Relaxed surfaces of PtCu8 (P-1)

Miller indices refer to the conventional cell with roughly a = 4.4 Å, b = 4.4 Å, c = 5.7 Å, alpha = 82.6°, beta = 75.0°, gamma = 80.4°. A slab's termination, or an adsorbate's site, needn't be the most stable one. Unless it was free, the lattice is the bulk crystal's, which may come from another functional.

A (021) slab (40 Cu and 5 Pt atoms), relaxed in r2SCAN:
45
Lattice="4.4417 0 0 2.202 11.5596 0 0 0 22.649" pbc="T T F"
Pt 0.721 1.263 7.165
Cu 2.939 2.579 7.156
Cu 5.158 3.854 7.169
Cu 2.926 5.115 7.197
Cu 5.165 6.369 7.169
Cu 2.89 7.685 7.17
Cu 5.153 8.989 7.161
Cu 2.917 10.239 7.166
Cu 5.148 11.512 7.152
Cu 2.226 1.236 9.237
Cu 4.383 2.57 9.23
Cu 2.194 3.835 9.211
Cu 4.414 5.08 9.237
Pt 4.405 7.678 9.241
Cu 2.185 9.019 9.236
Cu 4.401 10.285 9.23
Cu 2.189 6.353 9.251
Cu 6.615 11.529 9.26
Cu 3.669 1.219 11.33
Pt 1.447 2.547 11.325
Cu 3.667 3.874 11.319
Cu 1.445 5.144 11.326
Cu 1.471 7.658 11.329
Cu 3.626 8.994 11.32
Cu 5.876 10.268 11.294
Cu 3.652 11.509 11.323
Cu 3.662 6.385 11.355
Cu 2.923 0.013 13.413
Cu 0.701 1.258 13.438
Cu 2.954 2.523 13.419
Cu 5.111 3.857 13.412
Cu 2.924 5.124 13.389
Cu 5.138 6.368 13.419
Cu 2.912 7.634 13.413
Pt 5.133 8.975 13.408
Cu 2.908 10.3 13.398
Cu 2.179 1.239 15.48
Cu 4.397 2.514 15.493
Pt 2.173 3.831 15.484
Cu 4.391 5.141 15.497
Cu 2.18 6.414 15.483
Cu 4.385 7.664 15.488
Cu 2.207 8.968 15.479
Cu 4.373 10.284 15.48
Cu 6.613 11.538 15.452

A (021) slab with H added as an adsorbate (80 Cu, 1 H and 10 Pt atoms), relaxed in r2SCAN with the first 54 atoms held:
91
Lattice="8.8834 0 0 2.202 11.5596 0 0 0 22.649" pbc="T T F"
Pt 0.721 1.263 5.915
Pt 5.163 1.263 5.915
Cu 2.939 2.579 5.906
Cu 7.381 2.579 5.906
Cu 5.158 3.854 5.919
Cu 9.6 3.854 5.919
Cu 2.926 5.115 5.947
Cu 7.367 5.115 5.947
Cu 5.165 6.369 5.919
Cu 9.607 6.369 5.919
Cu 2.89 7.685 5.92
Cu 7.331 7.685 5.92
Cu 5.153 8.989 5.911
Cu 9.595 8.989 5.911
Cu 2.917 10.239 5.916
Cu 7.358 10.239 5.916
Cu 5.148 11.512 5.902
Cu 9.59 11.512 5.902
Cu 2.226 1.236 7.987
Cu 6.668 1.236 7.987
Cu 4.383 2.57 7.98
Cu 8.824 2.57 7.98
Cu 2.194 3.835 7.961
Cu 6.635 3.835 7.961
Cu 4.414 5.08 7.987
Cu 8.855 5.08 7.987
Cu 2.189 6.353 8.001
Cu 6.63 6.353 8.001
Pt 4.405 7.678 7.991
Pt 8.847 7.678 7.991
Cu 2.185 9.019 7.986
Cu 6.626 9.019 7.986
Cu 4.401 10.285 7.98
Cu 8.842 10.285 7.98
Cu 6.615 11.529 8.01
Cu 11.056 11.529 8.01
Cu 5.876 10.268 10.044
Cu 10.318 10.268 10.044
Cu 3.669 1.219 10.08
Cu 8.111 1.219 10.08
Pt 1.447 2.547 10.075
Pt 5.889 2.547 10.075
Cu 3.667 3.874 10.069
Cu 8.109 3.874 10.069
Cu 1.445 5.144 10.076
Cu 5.887 5.144 10.076
Cu 3.662 6.385 10.105
Cu 8.104 6.385 10.105
Cu 1.471 7.658 10.079
Cu 5.913 7.658 10.079
Cu 3.626 8.994 10.07
Cu 8.067 8.994 10.07
Cu 3.652 11.509 10.073
Cu 8.094 11.509 10.073
Cu 2.925 5.127 12.137
Cu 7.366 5.125 12.139
Cu 2.907 10.299 12.115
Cu 7.352 10.299 12.143
Cu 2.913 0.009 12.172
Cu 7.376 0.009 12.175
Cu 0.697 1.25 12.196
Cu 5.142 1.256 12.183
Cu 2.953 2.525 12.165
Cu 7.395 2.524 12.166
Cu 5.112 3.857 12.16
Cu 9.553 3.858 12.159
Cu 5.138 6.371 12.165
Cu 9.58 6.369 12.167
Cu 2.914 7.645 12.176
Cu 7.355 7.634 12.16
Pt 5.131 8.982 12.164
Pt 9.582 8.976 12.166
Cu 6.623 1.237 14.222
Cu 2.196 1.255 14.219
Cu 4.403 2.512 14.239
Cu 8.84 2.508 14.236
Pt 2.173 3.834 14.233
Pt 6.616 3.831 14.233
Cu 4.394 5.139 14.245
Cu 8.834 5.141 14.247
Cu 2.179 6.418 14.228
Cu 6.628 6.412 14.235
Cu 4.396 7.639 14.231
Cu 8.826 7.661 14.237
Cu 6.647 8.966 14.229
Cu 8.791 10.282 14.227
Cu 6.608 11.532 14.195
Cu 11.066 11.523 14.243
Cu 2.196 8.983 14.274
Cu 4.364 10.261 14.269
H 2.913 10.255 15.194

A (021) slab with H added as an adsorbate (80 Cu, 1 H and 10 Pt atoms), relaxed in r2SCAN with the first 54 atoms held:
91
Lattice="8.8834 0 0 2.202 11.5596 0 0 0 22.649" pbc="T T F"
Pt 0.721 1.263 5.915
Pt 5.163 1.263 5.915
Cu 2.939 2.579 5.906
Cu 7.381 2.579 5.906
Cu 5.158 3.854 5.919
Cu 9.6 3.854 5.919
Cu 2.926 5.115 5.947
Cu 7.367 5.115 5.947
Cu 5.165 6.369 5.919
Cu 9.607 6.369 5.919
Cu 2.89 7.685 5.92
Cu 7.331 7.685 5.92
Cu 5.153 8.989 5.911
Cu 9.595 8.989 5.911
Cu 2.917 10.239 5.916
Cu 7.358 10.239 5.916
Cu 5.148 11.512 5.902
Cu 9.59 11.512 5.902
Cu 2.226 1.236 7.987
Cu 6.668 1.236 7.987
Cu 4.383 2.57 7.98
Cu 8.824 2.57 7.98
Cu 2.194 3.835 7.961
Cu 6.635 3.835 7.961
Cu 4.414 5.08 7.987
Cu 8.855 5.08 7.987
Cu 2.189 6.353 8.001
Cu 6.63 6.353 8.001
Pt 4.405 7.678 7.991
Pt 8.847 7.678 7.991
Cu 2.185 9.019 7.986
Cu 6.626 9.019 7.986
Cu 4.401 10.285 7.98
Cu 8.842 10.285 7.98
Cu 6.615 11.529 8.01
Cu 11.056 11.529 8.01
Cu 5.876 10.268 10.044
Cu 10.318 10.268 10.044
Cu 3.669 1.219 10.08
Cu 8.111 1.219 10.08
Pt 1.447 2.547 10.075
Pt 5.889 2.547 10.075
Cu 3.667 3.874 10.069
Cu 8.109 3.874 10.069
Cu 1.445 5.144 10.076
Cu 5.887 5.144 10.076
Cu 3.662 6.385 10.105
Cu 8.104 6.385 10.105
Cu 1.471 7.658 10.079
Cu 5.913 7.658 10.079
Cu 3.626 8.994 10.07
Cu 8.067 8.994 10.07
Cu 3.652 11.509 10.073
Cu 8.094 11.509 10.073
Cu 2.922 5.122 12.136
Cu 7.362 5.124 12.138
Cu 2.903 10.299 12.135
Cu 7.349 10.298 12.144
Cu 2.923 0.013 12.154
Cu 7.382 0.011 12.184
Cu 0.696 1.259 12.183
Cu 5.142 1.257 12.184
Cu 2.94 2.503 12.186
Cu 7.391 2.524 12.167
Cu 5.104 3.854 12.158
Cu 9.551 3.858 12.159
Cu 5.136 6.369 12.166
Cu 9.578 6.368 12.169
Cu 2.913 7.632 12.162
Cu 7.352 7.634 12.159
Pt 5.125 8.988 12.175
Pt 9.575 8.976 12.157
Cu 6.63 1.239 14.228
Cu 4.398 2.507 14.241
Cu 8.831 2.532 14.229
Pt 2.17 3.824 14.231
Pt 6.606 3.833 14.23
Cu 4.389 5.142 14.247
Cu 8.832 5.145 14.247
Cu 2.181 6.404 14.236
Cu 6.623 6.413 14.235
Cu 4.387 7.652 14.239
Cu 8.827 7.66 14.239
Cu 2.201 8.941 14.219
Cu 6.659 8.965 14.229
Cu 8.826 10.276 14.233
Cu 6.64 11.533 14.189
Cu 11.063 11.533 14.243
Cu 2.178 1.234 14.297
Cu 4.386 10.265 14.254
H 3.664 11.459 15.175

A (021) slab with S added as an adsorbate (80 Cu, 10 Pt and 1 S atoms), relaxed in r2SCAN with the first 54 atoms held:
91
Lattice="8.8834 0 0 2.202 11.5596 0 0 0 22.649" pbc="T T F"
Pt 0.721 1.263 5.915
Pt 5.163 1.263 5.915
Cu 2.939 2.579 5.906
Cu 7.381 2.579 5.906
Cu 5.158 3.854 5.919
Cu 9.6 3.854 5.919
Cu 2.926 5.115 5.947
Cu 7.367 5.115 5.947
Cu 5.165 6.369 5.919
Cu 9.607 6.369 5.919
Cu 2.89 7.685 5.92
Cu 7.331 7.685 5.92
Cu 5.153 8.989 5.911
Cu 9.595 8.989 5.911
Cu 2.917 10.239 5.916
Cu 7.358 10.239 5.916
Cu 5.148 11.512 5.902
Cu 9.59 11.512 5.902
Cu 2.226 1.236 7.987
Cu 6.668 1.236 7.987
Cu 4.383 2.57 7.98
Cu 8.824 2.57 7.98
Cu 2.194 3.835 7.961
Cu 6.635 3.835 7.961
Cu 4.414 5.08 7.987
Cu 8.855 5.08 7.987
Cu 2.189 6.353 8.001
Cu 6.63 6.353 8.001
Pt 4.405 7.678 7.991
Pt 8.847 7.678 7.991
Cu 2.185 9.019 7.986
Cu 6.626 9.019 7.986
Cu 4.401 10.285 7.98
Cu 8.842 10.285 7.98
Cu 6.615 11.529 8.01
Cu 11.056 11.529 8.01
Cu 5.876 10.268 10.044
Cu 10.318 10.268 10.044
Cu 3.669 1.219 10.08
Cu 8.111 1.219 10.08
Pt 1.447 2.547 10.075
Pt 5.889 2.547 10.075
Cu 3.667 3.874 10.069
Cu 8.109 3.874 10.069
Cu 1.445 5.144 10.076
Cu 5.887 5.144 10.076
Cu 3.662 6.385 10.105
Cu 8.104 6.385 10.105
Cu 1.471 7.658 10.079
Cu 5.913 7.658 10.079
Cu 3.626 8.994 10.07
Cu 8.067 8.994 10.07
Cu 3.652 11.509 10.073
Cu 8.094 11.509 10.073
Cu 7.357 0.018 12.149
Cu 2.923 5.126 12.133
Cu 7.358 5.132 12.139
Pt 5.132 8.979 12.148
Cu 2.913 0.011 12.17
Cu 0.699 1.261 12.184
Cu 5.135 1.252 12.188
Cu 2.956 2.532 12.165
Cu 7.394 2.524 12.164
Cu 5.115 3.856 12.156
Cu 9.55 3.858 12.158
Cu 5.128 6.38 12.178
Cu 9.576 6.366 12.16
Cu 2.919 7.635 12.176
Cu 7.351 7.646 12.17
Pt 9.578 8.978 12.161
Cu 2.913 10.303 12.163
Cu 7.346 10.292 12.154
Cu 4.425 0 14.201
Cu 8.831 0.015 14.187
Cu 6.618 1.248 14.23
Cu 2.168 1.274 14.209
Cu 4.393 2.517 14.243
Cu 8.832 2.528 14.245
Pt 2.166 3.833 14.234
Pt 6.61 3.827 14.232
Cu 4.386 5.122 14.229
Cu 8.831 5.141 14.249
Cu 2.167 6.399 14.22
Cu 6.643 6.396 14.229
Cu 8.86 7.649 14.224
Cu 2.185 8.976 14.241
Cu 8.85 10.303 14.217
Cu 4.364 7.622 14.295
Cu 6.715 8.969 14.287
Cu 4.342 10.356 14.286
S 5.137 9.008 15.834
